Relaxed structures from a DFT study of S on As's site at the Ga core of the perfect 60° dislocation in GaAs (F-43m)

They can include metastable forms and reference structures, such as a clean host or a free molecule. Learned potentials proposed many of the starting structures, and made any amorphous part.

The defect in the dipole's cell (As287Ga288S, charge +1), relaxed in r2SCAN:
576
Lattice="18.9511 -19.7375 -0.8986 22.6495 19.7375 0.508 0 0 16.0337" pbc="T T T"
As 24.813 -0.435 -0.198
As 23.022 -3.71 0.018
Ga 18.34 -2.883 0.003
Ga 25.327 -2.872 0.023
Ga 23.184 -6.173 0.144
As 16.104 -3.756 0.089
As 20.644 -16.857 0.211
Ga 23.028 -16.023 0.208
As 23.19 -13.558 0.238
As 25.606 -10.277 0.233
Ga 20.93 -9.451 0.224
As 20.877 -6.992 0.166
As 27.954 -6.926 0.209
Ga 16.269 -6.196 0.226
As 30.32 -3.452 0.169
Ga 16.124 -16.026 0.267
As 16.273 -13.576 0.327
Ga 25.555 -12.768 0.255
Ga 18.583 -12.736 0.266
As 18.624 -10.283 0.268
Ga 27.952 -9.447 0.274
Ga 30.292 -6.011 0.269
Ga 14.066 -9.483 0.386
As 14.011 -7.061 0.392
Ga 11.648 -3.017 0.419
As 11.141 -0.643 0.387
As 11.777 -10.291 0.512
Ga 32.827 -2.798 0.479
Ga 9.477 -6.363 0.625
As 33.418 -0.341 0.601
Ga 29.997 1.043 0.593
As 7.162 -7.039 0.731
As 9.473 -3.983 0.748
As 40.434 -0.441 0.663
Ga 35.918 0.458 0.671
As 36.445 2.876 0.833
Ga 5.171 -2.854 0.879
Ga 32.12 3.978 0.942
Ga 1.207 0.445 1.049
Ga 34.436 7.041 0.953
As 5.712 -0.439 1.074
Ga 8.139 0.33 1.069
As 8.825 2.742 1.141
As 32.107 6.361 1.056
Ga 29.812 10.295 1.172
S 29.835 3.349 1.255
Ga 11.361 3.446 1.269
As 11.316 5.997 1.254
Ga 13.652 6.915 1.33
Ga 27.527 7.127 1.281
As 13.657 9.437 1.276
As 27.512 9.534 1.282
Ga 16.001 10.26 1.35
As 16.063 12.749 1.349
Ga 25.328 13.595 1.346
Ga 25.439 3.752 1.418
As 18.406 6.148 1.414
As 25.302 6.196 1.368
Ga 20.709 6.982 1.413
As 20.668 9.443 1.381
Ga 22.97 10.283 1.359
As 23.026 12.739 1.383
Ga 18.422 13.548 1.396
As 25.503 16.045 1.421
As 16.257 2.831 1.468
As 23.212 2.861 1.524
Ga 18.559 3.683 1.501
As 18.619 16.014 1.452
Ga 20.996 16.86 1.464
As 14.451 -0.546 1.55
Ga 16.68 0.383 1.673
As 21.368 -0.443 1.765
Ga 23.62 0.422 1.764
As 28.395 -0.276 1.856
As 19.525 -3.718 2.029
Ga 21.8 -2.884 1.992
As 26.626 -3.63 2.069
Ga 14.937 -2.93 2.076
Ga 28.97 -2.732 2.102
Ga 19.537 -16.017 2.221
Ga 22.043 -12.73 2.242
As 22.097 -10.264 2.231
Ga 24.429 -9.448 2.227
As 17.422 -7.013 2.23
As 24.398 -6.968 2.164
Ga 19.702 -6.172 2.162
Ga 26.726 -6.121 2.189
As 17.192 -16.881 2.256
As 19.709 -13.56 2.263
Ga 15.18 -12.726 2.344
As 29.117 -10.325 2.296
Ga 17.484 -9.458 2.277
As 31.472 -6.898 2.305
As 15.196 -10.294 2.377
Ga 12.874 -6.263 2.414
Ga 33.849 -6.14 2.445
As 12.753 -3.852 2.402
Ga 10.642 -9.515 2.543
As 34.004 -3.649 2.485
As 10.615 -7.119 2.601
Ga 36.442 -2.875 2.558
As 36.954 -0.438 2.668
Ga 39.354 0.425 2.666
Ga 32.973 0.758 2.697
Ga 6.074 -6.201 2.761
Ga 8.464 -3.092 2.795
Ga 35.438 3.806 2.844
As 6.16 -3.772 2.858
As 35.526 6.222 2.943
As 2.276 -0.415 3.045
As 33.083 3.127 2.969
As 9.054 -0.727 3.095
Ga 4.656 0.438 3.076
As 5.206 2.865 3.108
Ga 7.656 3.619 3.14
Ga 30.992 7.128 3.103
As 7.76 6.11 3.164
Ga 10.14 6.883 3.237
As 30.966 9.525 3.151
As 12.672 2.701 3.312
Ga 28.706 3.971 3.305
As 28.705 6.36 3.257
Ga 12.486 10.307 3.259
Ga 26.383 10.327 3.303
As 26.422 12.757 3.339
Ga 13.152 0.231 3.433
As 26.58 2.921 3.437
Ga 14.992 3.631 3.429
As 14.88 6.117 3.359
As 21.878 6.161 3.425
Ga 17.207 6.96 3.404
Ga 24.152 7.012 3.379
As 17.18 9.437 3.363
As 24.109 9.46 3.358
Ga 19.507 10.259 3.385
As 19.571 12.725 3.397
Ga 21.9 13.562 3.397
Ga 24.434 16.891 3.441
As 19.77 2.855 3.532
Ga 22.04 3.707 3.511
As 22.097 16.02 3.458
As 17.902 -0.448 3.727
Ga 20.161 0.408 3.726
Ga 27.078 0.522 3.749
As 24.855 -0.42 3.795
As 23.027 -3.703 4.025
Ga 18.341 -2.882 4.011
Ga 25.332 -2.861 4.029
As 16.104 -3.754 4.098
As 20.641 -16.857 4.216
Ga 23.026 -16.023 4.215
As 23.189 -13.557 4.245
As 25.607 -10.276 4.241
Ga 20.931 -9.449 4.232
As 20.879 -6.989 4.174
As 27.956 -6.925 4.217
Ga 16.271 -6.193 4.235
Ga 23.187 -6.168 4.152
As 30.324 -3.451 4.189
Ga 16.107 -16.027 4.266
As 16.27 -13.577 4.335
Ga 25.555 -12.768 4.262
Ga 18.58 -12.736 4.273
As 18.624 -10.282 4.276
Ga 27.953 -9.447 4.281
Ga 30.295 -6.01 4.279
Ga 14.072 -9.476 4.398
As 14.014 -7.056 4.401
Ga 11.648 -3.02 4.428
As 11.142 -0.646 4.396
As 11.785 -10.282 4.525
Ga 32.839 -2.792 4.477
Ga 9.476 -6.367 4.634
As 7.163 -7.046 4.739
As 33.466 -0.35 4.737
As 40.425 -0.438 4.66
Ga 35.932 0.455 4.693
As 9.472 -3.986 4.756
As 36.424 2.879 4.834
Ga 5.173 -2.854 4.887
Ga 1.202 0.445 5.05
Ga 34.447 7.054 4.979
As 5.716 -0.439 5.081
Ga 8.141 0.33 5.077
As 8.826 2.742 5.149
Ga 32.112 3.989 5.08
As 32.131 6.371 5.079
As 29.9 3.107 5.205
Ga 29.813 10.286 5.183
Ga 11.362 3.446 5.278
As 11.317 5.997 5.262
Ga 13.653 6.915 5.339
Ga 27.548 7.097 5.293
As 13.657 9.437 5.285
As 27.518 9.511 5.287
As 18.406 6.147 5.423
As 25.308 6.196 5.381
Ga 20.708 6.981 5.425
As 20.668 9.441 5.391
Ga 16.001 10.261 5.357
Ga 22.97 10.282 5.37
As 23.027 12.738 5.392
As 16.062 12.752 5.355
Ga 18.421 13.549 5.401
Ga 25.328 13.596 5.359
As 25.504 16.045 5.431
As 16.257 2.83 5.478
As 23.214 2.861 5.53
Ga 18.558 3.682 5.51
Ga 25.443 3.754 5.453
As 18.618 16.017 5.454
Ga 20.995 16.861 5.469
As 14.449 -0.546 5.559
Ga 16.678 0.382 5.683
As 21.375 -0.44 5.767
As 28.272 -0.368 5.805
Ga 23.632 0.421 5.754
As 19.526 -3.716 6.036
Ga 21.802 -2.881 6
As 26.607 -3.661 6.078
Ga 14.936 -2.93 6.084
Ga 28.952 -2.787 6.136
Ga 30.255 0.888 6.111
Ga 19.529 -16.018 6.225
Ga 22.04 -12.733 6.25
As 22.093 -10.268 6.239
Ga 24.424 -9.455 6.235
As 17.424 -7.011 6.238
As 24.39 -6.979 6.172
Ga 19.703 -6.17 6.17
Ga 26.717 -6.143 6.199
As 17.184 -16.879 6.258
As 19.706 -13.561 6.27
As 29.117 -10.323 6.304
Ga 17.487 -9.456 6.287
As 31.475 -6.897 6.314
Ga 15.184 -12.722 6.358
As 15.201 -10.29 6.386
Ga 12.873 -6.263 6.424
As 12.753 -3.852 6.411
Ga 33.85 -6.135 6.453
As 34.007 -3.645 6.493
Ga 10.64 -9.516 6.554
As 10.615 -7.12 6.611
Ga 36.445 -2.873 6.562
As 36.975 -0.44 6.68
Ga 39.362 0.425 6.672
Ga 6.073 -6.204 6.768
Ga 8.463 -3.094 6.803
Ga 32.564 0.75 6.802
As 6.159 -3.774 6.866
Ga 35.466 3.801 6.882
As 2.279 -0.413 7.045
As 33.177 3.092 7.016
As 35.54 6.219 6.958
As 9.052 -0.727 7.104
Ga 4.657 0.439 7.08
As 5.205 2.866 7.115
Ga 7.656 3.619 7.147
Ga 30.99 7.122 7.117
Ga 28.755 3.909 7.241
As 7.76 6.111 7.172
Ga 10.14 6.884 7.245
As 30.965 9.521 7.163
As 12.672 2.701 7.321
As 28.715 6.315 7.266
Ga 12.487 10.308 7.268
Ga 26.389 10.314 7.309
As 26.424 12.748 7.346
Ga 13.15 0.231 7.442
Ga 14.993 3.631 7.439
As 14.88 6.116 7.368
As 21.882 6.159 7.434
Ga 17.207 6.958 7.412
Ga 24.156 7.012 7.391
As 17.18 9.435 7.37
As 24.11 9.459 7.368
Ga 19.507 10.259 7.393
As 19.571 12.725 7.402
Ga 21.899 13.562 7.404
Ga 24.434 16.894 7.447
As 19.772 2.855 7.541
As 26.597 2.91 7.457
Ga 22.044 3.703 7.521
As 22.099 16.021 7.461
As 17.905 -0.448 7.733
Ga 20.165 0.408 7.731
As 24.827 -0.437 7.805
Ga 27.045 0.492 7.76
As 23.02 -3.711 8.034
Ga 18.341 -2.881 8.019
Ga 25.325 -2.875 8.04
As 16.104 -3.754 8.106
As 20.64 -16.855 8.222
Ga 23.024 -16.023 8.221
As 25.607 -10.277 8.25
Ga 20.93 -9.452 8.241
As 20.876 -6.992 8.182
As 27.958 -6.927 8.226
Ga 16.271 -6.193 8.242
Ga 23.183 -6.174 8.162
As 30.338 -3.447 8.205
Ga 16.123 -16.031 8.286
As 16.276 -13.579 8.345
As 23.189 -13.557 8.253
Ga 25.555 -12.768 8.27
Ga 18.582 -12.737 8.284
As 18.625 -10.283 8.285
Ga 27.953 -9.447 8.29
Ga 30.3 -6.006 8.288
Ga 14.071 -9.476 8.406
As 14.014 -7.056 8.41
Ga 11.647 -3.019 8.436
As 11.14 -0.645 8.405
As 11.786 -10.286 8.533
Ga 32.873 -2.755 8.494
Ga 9.475 -6.367 8.642
As 7.161 -7.046 8.747
As 40.451 -0.44 8.656
As 33.527 -0.333 8.719
Ga 35.932 0.445 8.698
As 9.472 -3.986 8.765
Ga 5.17 -2.853 8.895
As 36.46 2.869 8.861
Ga 34.442 7.048 8.986
As 5.709 -0.438 9.09
Ga 8.136 0.33 9.085
Ga 1.215 0.447 9.053
Ga 32.125 3.969 9.057
As 32.13 6.357 9.091
As 8.823 2.742 9.157
As 29.899 3.098 9.23
Ga 29.811 10.286 9.19
Ga 11.36 3.446 9.286
As 11.315 5.997 9.27
Ga 13.652 6.915 9.347
Ga 27.558 7.075 9.29
As 13.657 9.436 9.293
As 27.521 9.496 9.293
As 18.407 6.148 9.432
As 25.313 6.186 9.388
Ga 20.71 6.981 9.433
As 20.668 9.443 9.399
Ga 16.001 10.258 9.362
Ga 22.97 10.283 9.379
As 16.066 12.745 9.357
As 23.025 12.74 9.401
Ga 18.424 13.548 9.407
Ga 25.327 13.597 9.363
As 25.5 16.047 9.438
As 16.261 2.831 9.487
As 23.218 2.857 9.541
Ga 18.564 3.683 9.522
Ga 25.451 3.741 9.46
As 18.625 16.014 9.457
Ga 21.001 16.862 9.473
As 14.452 -0.545 9.567
Ga 16.681 0.383 9.69
As 21.367 -0.444 9.777
As 28.288 -0.367 9.805
Ga 23.621 0.417 9.766
As 19.523 -3.718 10.045
Ga 21.798 -2.885 10.008
As 26.607 -3.663 10.087
Ga 14.937 -2.929 10.092
Ga 28.951 -2.782 10.138
Ga 30.294 0.871 10.11
Ga 19.54 -16.017 10.239
As 22.094 -10.268 10.248
Ga 24.425 -9.456 10.244
As 17.423 -7.013 10.247
As 24.39 -6.98 10.181
Ga 19.701 -6.172 10.178
Ga 26.717 -6.144 10.207
As 17.203 -16.879 10.275
As 19.711 -13.561 10.28
Ga 22.042 -12.732 10.259
As 29.117 -10.325 10.313
Ga 17.486 -9.457 10.294
As 31.476 -6.899 10.322
Ga 15.182 -12.725 10.364
As 15.201 -10.293 10.394
Ga 12.873 -6.262 10.431
As 12.753 -3.851 10.42
Ga 33.856 -6.148 10.454
As 34.031 -3.668 10.487
Ga 10.639 -9.515 10.559
As 10.615 -7.119 10.618
Ga 36.465 -2.875 10.569
As 37.042 -0.449 10.654
Ga 39.398 0.423 10.668
Ga 6.072 -6.201 10.774
Ga 8.462 -3.092 10.811
Ga 32.611 0.702 10.78
As 6.159 -3.771 10.873
Ga 35.453 3.792 10.885
As 33.166 3.071 11.018
As 35.539 6.212 10.964
As 9.052 -0.726 11.112
As 2.269 -0.41 11.061
Ga 4.651 0.439 11.093
As 5.202 2.865 11.123
Ga 30.989 7.123 11.115
Ga 7.653 3.619 11.155
As 7.759 6.11 11.18
As 30.964 9.522 11.17
As 12.672 2.702 11.329
Ga 28.771 3.891 11.28
As 28.718 6.303 11.276
Ga 10.139 6.884 11.254
Ga 12.486 10.307 11.276
Ga 26.386 10.319 11.304
As 26.422 12.752 11.349
Ga 13.152 0.233 11.449
Ga 14.993 3.632 11.446
As 14.88 6.117 11.376
As 21.884 6.158 11.443
Ga 17.206 6.961 11.421
Ga 24.16 7.006 11.394
As 17.179 9.439 11.379
As 24.112 9.456 11.375
Ga 19.506 10.262 11.401
As 19.569 12.729 11.413
Ga 21.897 13.567 11.413
As 26.606 2.899 11.468
Ga 22.057 3.702 11.535
As 22.094 16.026 11.474
Ga 24.43 16.896 11.457
As 19.781 2.856 11.554
As 17.906 -0.447 11.743
Ga 20.166 0.408 11.741
As 24.827 -0.44 11.809
Ga 27.051 0.477 11.76
As 23.016 -3.714 12.042
Ga 18.341 -2.881 12.028
Ga 25.32 -2.878 12.047
As 16.105 -3.754 12.115
As 20.644 -16.857 12.236
Ga 23.027 -16.024 12.233
Ga 20.929 -9.453 12.25
As 20.875 -6.994 12.191
As 27.959 -6.926 12.234
Ga 23.181 -6.176 12.169
As 30.349 -3.444 12.203
Ga 16.122 -16.03 12.293
As 23.19 -13.558 12.263
Ga 25.555 -12.768 12.279
Ga 18.583 -12.737 12.292
As 18.624 -10.284 12.294
As 25.607 -10.278 12.258
Ga 27.954 -9.446 12.298
Ga 16.271 -6.193 12.251
Ga 30.301 -6.002 12.294
As 16.277 -13.579 12.352
Ga 14.072 -9.476 12.412
As 14.015 -7.056 12.418
Ga 11.648 -3.017 12.444
As 11.141 -0.643 12.413
As 11.786 -10.283 12.539
Ga 32.899 -2.788 12.481
Ga 9.476 -6.364 12.649
As 33.678 -0.407 12.627
As 40.43 -0.435 12.686
Ga 36.019 0.431 12.664
As 7.161 -7.04 12.754
As 9.472 -3.983 12.773
Ga 5.17 -2.853 12.903
As 36.46 2.867 12.864
Ga 32.108 3.974 13.038
Ga 34.442 7.051 12.985
As 5.71 -0.438 13.098
Ga 8.138 0.331 13.094
Ga 1.203 0.446 13.075
As 32.129 6.362 13.092
As 8.823 2.743 13.165
Ga 29.811 10.293 13.192
As 29.882 3.126 13.311
Ga 11.36 3.447 13.294
As 11.316 5.998 13.279
Ga 27.545 7.102 13.273
As 13.657 9.437 13.302
As 27.517 9.516 13.293
As 18.407 6.149 13.439
As 25.316 6.182 13.396
Ga 13.652 6.915 13.356
Ga 20.71 6.982 13.438
As 20.668 9.443 13.406
Ga 16.001 10.262 13.375
Ga 22.969 10.285 13.382
As 23.025 12.741 13.407
As 16.062 12.752 13.373
Ga 18.42 13.551 13.42
Ga 25.327 13.597 13.37
As 25.501 16.047 13.446
As 16.258 2.831 13.494
Ga 18.56 3.683 13.526
Ga 25.483 3.735 13.478
As 18.619 16.018 13.478
Ga 20.995 16.865 13.49
As 14.451 -0.544 13.575
As 23.24 2.862 13.56
Ga 16.681 0.384 13.699
As 21.375 -0.441 13.787
As 28.263 -0.376 13.804
Ga 23.631 0.42 13.773
Ga 21.801 -2.883 14.017
As 19.525 -3.717 14.054
As 26.601 -3.668 14.093
Ga 14.938 -2.928 14.101
Ga 28.939 -2.774 14.117
Ga 30.292 0.856 14.117
Ga 19.539 -16.018 14.249
As 24.387 -6.983 14.189
Ga 19.702 -6.172 14.187
Ga 26.713 -6.146 14.213
As 17.197 -16.88 14.285
As 19.709 -13.562 14.289
Ga 22.042 -12.734 14.268
As 22.092 -10.269 14.256
As 29.117 -10.323 14.322
Ga 17.485 -9.458 14.303
Ga 24.423 -9.458 14.252
As 17.423 -7.013 14.255
As 31.474 -6.897 14.331
Ga 15.182 -12.728 14.369
As 15.198 -10.295 14.401
Ga 12.876 -6.259 14.439
As 12.754 -3.848 14.428
Ga 33.851 -6.139 14.474
As 34.009 -3.652 14.521
Ga 32.627 0.65 14.533
Ga 10.645 -9.506 14.564
As 10.617 -7.112 14.626
Ga 36.444 -2.877 14.59
As 36.981 -0.444 14.704
Ga 39.368 0.425 14.707
Ga 6.073 -6.201 14.783
Ga 8.463 -3.092 14.819
As 6.159 -3.771 14.882
Ga 35.438 3.791 14.885
As 33.148 3.021 14.98
As 35.534 6.21 14.965
As 9.053 -0.726 15.12
As 2.274 -0.413 15.071
Ga 4.654 0.438 15.102
As 5.205 2.865 15.134
Ga 30.993 7.151 15.105
Ga 7.656 3.619 15.165
Ga 28.734 4.038 15.246
As 7.76 6.11 15.19
As 30.968 9.544 15.177
As 12.672 2.702 15.337
As 28.697 6.414 15.294
Ga 10.14 6.884 15.263
Ga 12.486 10.308 15.285
Ga 26.385 10.32 15.314
As 14.88 6.117 15.384
As 21.882 6.159 15.448
Ga 17.207 6.96 15.429
Ga 24.156 7.014 15.395
As 17.18 9.438 15.388
As 24.109 9.461 15.38
Ga 19.506 10.261 15.41
As 19.57 12.727 15.422
As 26.423 12.753 15.358
Ga 21.898 13.564 15.421
Ga 13.151 0.232 15.457
As 26.648 2.892 15.504
Ga 14.992 3.631 15.454
Ga 22.043 3.703 15.534
As 22.096 16.023 15.483
Ga 24.432 16.893 15.467
As 19.772 2.854 15.557
Ga 20.166 0.408 15.749
As 17.906 -0.449 15.752
Ga 27.049 0.43 15.782
